Relaxed surfaces of MoFeSi (Cmcm)

Miller indices refer to the conventional cell with roughly a = 4.6 Å, b = 8.2 Å, c = 7.8 Å. A slab's termination, or an adsorbate's site, needn't be the most stable one. Unless it was free, the lattice is the bulk crystal's, which may come from another functional.

A (130) slab (16 Fe, 16 Mo and 16 Si atoms), relaxed in RPBE:
48
Lattice="7.8508 0 0 0 8.1632 0 0 0 23.9772" pbc="T T F"
Fe 5.888 7.108 7.292
Si 5.888 3.566 7.422
Fe 5.888 1.247 8.319
Si 0.046 8.08 8.314
Si 3.879 8.08 8.314
Fe 1.963 6.679 8.43
Mo 0.265 2.592 8.628
Mo 3.661 2.592 8.628
Mo 4.437 5.412 8.613
Mo 7.339 5.412 8.613
Si 1.963 4.526 9.109
Fe 1.963 0.682 9.417
Fe 5.888 3.253 9.74
Si 5.888 7.4 9.748
Fe 1.963 2.675 10.689
Mo 4.418 1.272 10.824
Mo 7.358 1.272 10.824
Si 0.03 4.037 10.839
Si 3.896 4.037 10.839
Mo 0.511 6.722 10.773
Mo 3.414 6.722 10.773
Fe 5.888 5.326 10.883
Si 1.963 0.651 11.798
Fe 1.963 4.716 11.922
Fe 5.888 7.329 12.054
Si 5.888 3.231 12.178
Fe 1.963 6.72 13.093
Si 3.955 8.008 13.137
Si 7.821 8.008 13.137
Mo 0.493 2.61 13.151
Mo 3.433 2.61 13.151
Mo 4.437 5.324 13.203
Mo 7.339 5.324 13.203
Fe 5.888 1.207 13.287
Fe 1.963 0.629 14.236
Si 1.963 4.645 14.227
Fe 5.888 3.201 14.558
Si 5.888 7.519 14.866
Mo 4.19 1.29 15.348
Mo 7.586 1.29 15.348
Mo 0.512 6.633 15.363
Mo 3.414 6.633 15.363
Fe 5.888 5.366 15.545
Fe 1.963 2.635 15.657
Si 3.972 3.965 15.662
Si 7.804 3.965 15.662
Si 1.963 0.317 16.554
Fe 1.963 4.937 16.684

A (130) slab with N added as an adsorbate (16 Fe, 16 Mo, 1 N and 16 Si atoms, net moment 0.7 μB), relaxed in RPBE with the first 34 atoms held:
49
Lattice="7.8508 0 0 0 8.1632 0 0 0 23.9772" pbc="T T F"
Fe 5.888 7.108 6.042
Si 5.888 3.566 6.172
Fe 5.888 1.247 7.069
Si 0.046 8.08 7.064
Si 3.879 8.08 7.064
Fe 1.963 6.679 7.18
Mo 0.265 2.592 7.378
Mo 3.661 2.592 7.378
Mo 4.437 5.412 7.363
Mo 7.339 5.412 7.363
Si 1.963 4.526 7.859
Fe 1.963 0.682 8.167
Fe 5.888 3.253 8.49
Si 5.888 7.4 8.498
Fe 1.963 2.675 9.439
Mo 0.511 6.722 9.523
Mo 3.414 6.722 9.523
Mo 4.418 1.272 9.574
Mo 7.358 1.272 9.574
Si 0.03 4.037 9.589
Si 3.896 4.037 9.589
Fe 5.888 5.326 9.633
Si 1.963 0.651 10.548
Fe 1.963 4.716 10.672
Fe 5.888 7.329 10.804
Si 5.888 3.231 10.928
Fe 1.963 6.72 11.843
Mo 0.493 2.61 11.901
Mo 3.433 2.61 11.901
Si 3.955 8.008 11.887
Si 7.821 8.008 11.887
Fe 5.888 1.207 12.037
Mo 4.437 5.324 11.953
Mo 7.339 5.324 11.953
Fe 1.963 0.642 13.001
Si 1.963 4.657 12.984
Fe 5.888 3.21 13.308
Si 5.888 7.499 13.577
Mo 4.221 1.295 14.076
Mo 7.555 1.295 14.076
Mo 0.505 6.684 14.157
Mo 3.42 6.684 14.157
Fe 5.888 5.374 14.277
Fe 1.963 2.686 14.413
Si 3.971 3.972 14.406
Si 7.805 3.972 14.406
Si 1.963 0.444 15.338
Fe 1.963 4.898 15.443
N 1.963 6.797 15.655
